Relaxed surfaces of LaW2Si2C (P4/mmm)

Miller indices refer to the conventional cell with roughly a = 4.2 Å, c = 5.5 Å. A slab's termination, or an adsorbate's site, needn't be the most stable one. Unless it was free, the lattice is the bulk crystal's, which may come from another functional.

A (001) slab with La beyond the crystal's formula (C2La3Si4W4), relaxed in r2SCAN:
13
Lattice="4.2273 0 0 0 4.2273 0 0 0 26.635" pbc="T T F"
La 0 0 8.024
Si 2.114 2.114 8.996
C 0 0 10.526
W 2.114 0 10.586
W 0 2.114 10.586
Si 2.114 2.114 12.076
La 0 0 13.317
Si 2.114 2.114 14.559
W 2.114 0 16.049
W 0 2.114 16.049
C 0 0 16.109
Si 2.114 2.114 17.639
La 0 0 18.611

A (001) slab with La2Si2 beyond the crystal's formula (C4La6Si10W8), relaxed in r2SCAN:
28
Lattice="5.9783 0 0 0 5.9783 0 0 0 29.0915" pbc="T T F"
Si 2.989 0 7.957
La 0 0 9.072
La 2.989 2.989 9.072
Si 0 2.989 10.206
Si 2.989 0 10.256
C 0 0 11.795
W 1.487 1.502 11.802
W 4.491 1.502 11.802
C 2.989 2.989 11.795
W 1.487 4.476 11.802
W 4.491 4.476 11.802
Si 2.989 0 13.311
Si 0 2.989 13.302
La 0 0 14.546
La 2.989 2.989 14.546
Si 2.989 0 15.781
Si 0 2.989 15.79
C 0 0 17.297
W 1.487 1.502 17.289
W 4.491 1.502 17.289
C 2.989 2.989 17.297
W 1.487 4.476 17.289
W 4.491 4.476 17.289
Si 2.989 0 18.836
Si 0 2.989 18.885
La 0 0 20.019
La 2.989 2.989 20.019
Si 2.989 0 21.134

A (001) slab with La4Si4W4 beyond the crystal's formula (C2La6Si8W8), relaxed in r2SCAN:
24
Lattice="5.9783 0 0 0 5.9783 0 0 0 26.635" pbc="T T F"
La 0 0 7.958
La 2.989 2.989 8.105
Si 2.989 0 9.001
Si 0 2.989 9.001
C 0 0 10.602
W 1.435 1.435 10.569
W 4.543 1.435 10.569
W 1.435 4.543 10.569
W 4.543 4.543 10.569
Si 2.989 0 12.062
Si 0 2.989 12.062
La 2.989 2.989 13.238
La 0 0 13.397
Si 2.989 0 14.573
Si 0 2.989 14.573
C 2.989 2.989 16.033
W 1.554 1.554 16.066
W 4.424 1.554 16.066
W 1.554 4.424 16.066
W 4.424 4.424 16.066
Si 2.989 0 17.634
Si 0 2.989 17.634
La 0 0 18.53
La 2.989 2.989 18.677
